Relaxed structures: R3m MoS2(0001) on Ibam SiSe2(100)

13 cells of MoS2(0001) on 2 of SiSe2(100), with [7-5-20] along [01-1]; the film is strained by +2.1% and −2.8% in the plane and +0.7% along its normal. The learned potential PET-MAD placed the film on the substrate, for up to three pairs of terminations. DFT then relaxed up to 6 Å on each side of the interface, with the rest of the substrate held and the rest of the film rigid, and the same atoms of each slab alone.

The interface (52 Mo, 104 S, 48 Se and 24 Si atoms), relaxed in r2SCAN+rVV10:
228
Lattice="5.8508 9.6415 0 -5.8508 9.6415 0 0 0 56" pbc="T T F"
Se 0.01 3.614 6.76
Se -2.918 6.03 6.778
Se 2.932 6.03 6.778
Se 0.01 13.256 6.76
Si -1.452 4.814 8.032
Si 1.473 4.811 8.034
Si -1.452 14.456 8.032
Si 1.473 14.452 8.034
Se 0.011 6.028 9.292
Se -2.913 13.224 9.279
Se 2.938 13.224 9.279
Se 0.011 15.669 9.292
Se -0.002 1.191 9.831
Se -2.926 8.455 9.827
Se 2.924 8.455 9.827
Se -0.002 10.833 9.831
Si -4.389 9.642 11.114
Si -1.464 9.641 11.114
Si 1.462 9.642 11.114
Si 4.387 9.641 11.114
Se 0 8.445 12.39
Se -2.925 10.838 12.39
Se 2.925 10.838 12.39
Se 0 18.087 12.39
Se 0 3.625 12.829
Se -2.925 6.017 12.829
Se 2.925 6.017 12.829
Se 0 13.266 12.829
Si -1.463 4.821 14.112
Si 1.463 4.821 14.112
Si -1.463 14.462 14.112
Si 1.463 14.462 14.112
Se 0 6.017 15.394
Se -2.925 13.266 15.394
Se 2.925 13.266 15.394
Se 0 15.659 15.394
Se 0 1.196 15.833
Se -2.925 8.445 15.833
Se 2.925 8.445 15.833
Se 0 10.838 15.833
Si -4.388 9.642 17.116
Si -1.463 9.642 17.116
Si 1.463 9.642 17.116
Si 4.388 9.642 17.116
Se 0 8.445 18.398
Se -2.925 10.838 18.398
Se 2.925 10.838 18.398
Se 0 18.087 18.398
Se 0 3.625 18.837
Se -2.925 6.017 18.837
Se 2.925 6.017 18.837
Se 0 13.266 18.837
Si -1.461 4.822 20.118
Si 1.464 4.82 20.118
Si -1.461 14.464 20.118
Si 1.463 14.463 20.118
Se 0.002 6.008 21.408
Se -2.923 13.277 21.407
Se 2.927 13.278 21.408
Se 0.001 15.651 21.407
Se 0.011 1.222 21.864
Se -2.894 8.44 21.855
Se 2.931 8.387 21.907
Se 0.045 10.908 21.907
Si 4.416 9.625 23.123
Si -4.364 9.651 23.115
Si -1.443 9.67 23.118
Si 1.487 9.646 23.155
Se -0.008 8.439 24.383
Se 2.978 10.85 24.392
Se -2.913 10.875 24.375
Se 0.041 18.063 24.375
S -0.75 2.257 27.574
S 0.157 5.228 27.577
S 3.303 5.968 27.581
S -2.094 7.454 27.572
S 1.068 8.193 27.602
S 4.193 8.934 27.588
S -4.348 9.678 27.581
S -1.191 10.421 27.587
S 1.936 11.159 27.608
S -3.447 12.644 27.582
S -0.298 13.379 27.586
S 2.85 14.122 27.577
S 0.602 16.345 27.583
Mo -0.289 0.516 29.137
Mo 0.61 3.483 29.136
Mo -1.638 5.708 29.131
Mo 1.515 6.447 29.147
Mo -3.888 7.934 29.134
Mo -0.736 8.675 29.14
Mo -2.989 10.899 29.139
Mo 3.311 12.384 29.141
Mo -2.088 13.868 29.141
Mo 1.062 14.606 29.141
Mo -1.189 16.833 29.142
Mo 2.413 9.419 29.158
Mo 0.156 11.644 29.158
S -0.747 2.258 30.692
S 0.148 5.223 30.693
S 3.305 5.967 30.7
S -2.098 7.449 30.689
S 1.05 8.189 30.706
S 4.21 8.934 30.703
S -4.349 9.675 30.693
S -1.205 10.412 30.702
S 1.954 11.165 30.711
S -3.452 12.642 30.694
S -0.301 13.391 30.704
S 2.856 14.128 30.693
S 0.606 16.353 30.694
S 1.001 1.818 33.793
S -1.249 4.043 33.793
S 1.901 4.785 33.793
S -3.499 6.268 33.793
S -0.349 7.01 33.793
S 2.801 7.752 33.793
S -2.599 9.235 33.793
S 0.551 9.977 33.793
S 3.701 10.718 33.793
S -1.699 12.202 33.793
S 1.451 12.943 33.793
S -0.799 15.168 33.793
S 0.101 18.135 33.793
Mo -0.79 2.302 35.351
Mo 0.11 5.268 35.351
Mo 3.261 6.01 35.351
Mo -2.14 7.493 35.351
Mo 1.01 8.235 35.351
Mo 4.161 8.977 35.351
Mo -4.39 9.718 35.351
Mo -1.24 10.46 35.351
Mo 1.911 11.201 35.351
Mo -3.49 12.685 35.351
Mo -0.34 13.427 35.351
Mo 2.811 14.168 35.351
Mo 0.56 16.393 35.351
S 1.004 1.818 36.908
S -1.247 4.043 36.908
S 1.904 4.784 36.908
S -3.497 6.268 36.908
S -0.347 7.009 36.908
S 2.804 7.751 36.908
S -2.597 9.234 36.908
S 0.553 9.976 36.908
S 3.704 10.718 36.908
S -1.697 12.201 36.908
S 1.454 12.943 36.908
S -0.797 15.168 36.908
S 0.103 18.134 36.908
S -0.349 0.582 40.037
S 0.551 3.549 40.037
S -1.699 5.774 40.037
S 1.451 6.516 40.037
S -3.95 7.999 40.037
S -0.799 8.741 40.037
S 2.351 9.482 40.037
S -3.049 10.966 40.037
S 0.101 11.707 40.037
S 3.251 12.449 40.037
S -2.149 13.932 40.037
S 1.001 14.674 40.037
S -1.249 16.899 40.037
Mo 1.01 1.807 41.595
Mo -1.24 4.032 41.595
Mo 1.911 4.774 41.595
Mo -3.49 6.257 41.595
Mo -0.34 6.999 41.595
Mo 2.811 7.74 41.595
Mo -2.59 9.224 41.595
Mo 0.56 9.965 41.595
Mo 3.711 10.707 41.595
Mo -1.69 12.19 41.595
Mo 1.46 12.932 41.595
Mo -0.79 15.157 41.595
Mo 0.11 18.124 41.595
S -0.347 0.582 43.153
S 0.553 3.548 43.153
S -1.697 5.773 43.153
S 1.454 6.515 43.153
S -3.947 7.998 43.153
S -0.797 8.74 43.153
S 2.354 9.482 43.153
S -3.047 10.965 43.153
S 0.103 11.707 43.153
S 3.254 12.448 43.153
S -2.147 13.932 43.153
S 1.004 14.673 43.153
S -1.247 16.898 43.153
S -0.826 2.371 46.188
S 0.074 5.338 46.188
S 3.225 6.08 46.188
S -2.176 7.563 46.188
S 0.975 8.305 46.188
S 4.125 9.046 46.188
S -4.426 9.788 46.188
S -1.276 10.53 46.188
S 1.875 11.271 46.188
S -3.526 12.755 46.188
S -0.376 13.496 46.188
S 2.775 14.238 46.188
S 0.525 16.463 46.188
Mo -0.367 0.628 47.744
Mo 0.533 3.595 47.744
Mo -1.717 5.819 47.744
Mo 1.433 6.561 47.744
Mo -3.967 8.044 47.744
Mo -0.817 8.786 47.744
Mo 2.334 9.528 47.744
Mo -3.067 11.011 47.744
Mo 0.083 11.753 47.744
Mo 3.234 12.494 47.744
Mo -2.167 13.978 47.744
Mo 0.983 14.719 47.744
Mo -1.267 16.944 47.744
S -0.824 2.37 49.302
S 0.076 5.337 49.302
S 3.227 6.078 49.302
S -2.174 7.562 49.302
S 0.977 8.303 49.302
S 4.127 9.045 49.302
S -4.424 9.786 49.302
S -1.274 10.528 49.302
S 1.877 11.27 49.302
S -3.524 12.753 49.302
S -0.374 13.495 49.302
S 2.777 14.236 49.302
S 0.527 16.461 49.302

The strained slab of R3m MoS2(0001) alone (52 Mo and 104 S atoms), relaxed in r2SCAN+rVV10:
156
Lattice="5.8508 9.6415 0 -5.8508 9.6415 0 0 0 35.84" pbc="T T F"
S -0.744 2.259 7.09
S 0.157 5.225 7.089
S 3.307 5.965 7.09
S -2.094 7.45 7.089
S 1.057 8.191 7.089
S 4.207 8.935 7.089
S -4.344 9.676 7.09
S -1.194 10.417 7.089
S 1.956 11.158 7.089
S -3.444 12.641 7.089
S -0.294 13.383 7.089
S 2.857 14.126 7.09
S 0.607 16.35 7.089
Mo -0.287 0.517 8.646
Mo 0.613 3.483 8.646
Mo -1.637 5.708 8.646
Mo 1.514 6.449 8.646
Mo -3.887 7.933 8.646
Mo -0.737 8.674 8.646
Mo 2.413 9.416 8.646
Mo -2.987 10.899 8.646
Mo 0.162 11.641 8.646
Mo 3.313 12.383 8.646
Mo -2.088 13.866 8.647
Mo 1.063 14.608 8.646
Mo -1.187 16.833 8.646
S -0.747 2.259 10.203
S 0.154 5.226 10.203
S 3.304 5.97 10.203
S -2.096 7.451 10.202
S 1.054 8.193 10.203
S 4.205 8.935 10.203
S -4.347 9.676 10.203
S -1.196 10.418 10.204
S 1.954 11.159 10.203
S -3.447 12.642 10.204
S -0.296 13.384 10.204
S 2.854 14.126 10.204
S 0.604 16.351 10.203
S 1.034 1.816 13.242
S -1.216 4.041 13.242
S 1.935 4.783 13.242
S -3.466 6.266 13.242
S -0.316 7.008 13.242
S 2.835 7.75 13.242
S -2.566 9.233 13.242
S 0.584 9.975 13.242
S 3.735 10.716 13.242
S -1.666 12.2 13.242
S 1.485 12.941 13.242
S -0.766 15.166 13.242
S 0.134 18.133 13.242
Mo -0.756 2.3 14.8
Mo 0.144 5.266 14.8
Mo 3.294 6.008 14.8
Mo -2.107 7.491 14.8
Mo 1.044 8.233 14.8
Mo 4.194 8.975 14.8
Mo -4.357 9.716 14.8
Mo -1.206 10.458 14.8
Mo 1.944 11.199 14.8
Mo -3.457 12.683 14.8
Mo -0.306 13.424 14.8
Mo 2.844 14.166 14.8
Mo 0.594 16.391 14.8
S 1.037 1.816 16.358
S -1.213 4.041 16.358
S 1.937 4.782 16.358
S -3.464 6.266 16.358
S -0.313 7.007 16.358
S 2.837 7.749 16.358
S -2.564 9.232 16.358
S 0.587 9.974 16.358
S 3.737 10.716 16.358
S -1.663 12.199 16.358
S 1.487 12.941 16.358
S -0.763 15.165 16.358
S 0.137 18.132 16.358
S -0.316 0.58 19.487
S 0.584 3.547 19.487
S -1.666 5.772 19.487
S 1.485 6.513 19.487
S -3.916 7.997 19.487
S -0.766 8.738 19.487
S 2.385 9.48 19.487
S -3.016 10.963 19.487
S 0.134 11.705 19.487
S 3.285 12.447 19.487
S -2.116 13.93 19.487
S 1.034 14.672 19.487
S -1.216 16.897 19.487
Mo 1.044 1.805 21.045
Mo -1.206 4.03 21.045
Mo 1.944 4.772 21.045
Mo -3.457 6.255 21.045
Mo -0.306 6.997 21.045
Mo 2.844 7.738 21.045
Mo -2.557 9.222 21.045
Mo 0.594 9.963 21.045
Mo 3.744 10.705 21.045
Mo -1.657 12.188 21.045
Mo 1.494 12.93 21.045
Mo -0.756 15.155 21.045
Mo 0.144 18.122 21.045
S -0.313 0.58 22.602
S 0.587 3.546 22.602
S -1.663 5.771 22.602
S 1.487 6.513 22.602
S -3.914 7.996 22.602
S -0.763 8.738 22.602
S 2.387 9.479 22.602
S -3.014 10.963 22.602
S 0.137 11.704 22.602
S 3.287 12.446 22.602
S -2.113 13.929 22.602
S 1.037 14.671 22.602
S -1.213 16.896 22.602
S -0.792 2.369 25.638
S 0.108 5.336 25.638
S 3.258 6.077 25.638
S -2.142 7.561 25.638
S 1.008 8.303 25.638
S 4.158 9.044 25.638
S -4.393 9.786 25.638
S -1.242 10.527 25.638
S 1.908 11.269 25.638
S -3.493 12.752 25.638
S -0.342 13.494 25.638
S 2.808 14.236 25.638
S 0.558 16.461 25.638
Mo -0.334 0.626 27.194
Mo 0.567 3.592 27.194
Mo -1.684 5.817 27.194
Mo 1.467 6.559 27.194
Mo -3.934 8.042 27.194
Mo -0.784 8.784 27.194
Mo 2.367 9.526 27.194
Mo -3.034 11.009 27.194
Mo 0.117 11.751 27.194
Mo 3.267 12.492 27.194
Mo -2.134 13.976 27.194
Mo 1.017 14.717 27.194
Mo -1.234 16.942 27.194
S -0.79 2.368 28.751
S 0.11 5.334 28.751
S 3.26 6.076 28.751
S -2.14 7.559 28.751
S 1.01 8.301 28.751
S 4.16 9.043 28.751
S -4.391 9.784 28.751
S -1.24 10.526 28.751
S 1.91 11.268 28.751
S -3.491 12.751 28.751
S -0.34 13.493 28.751
S 2.81 14.234 28.751
S 0.56 16.459 28.751
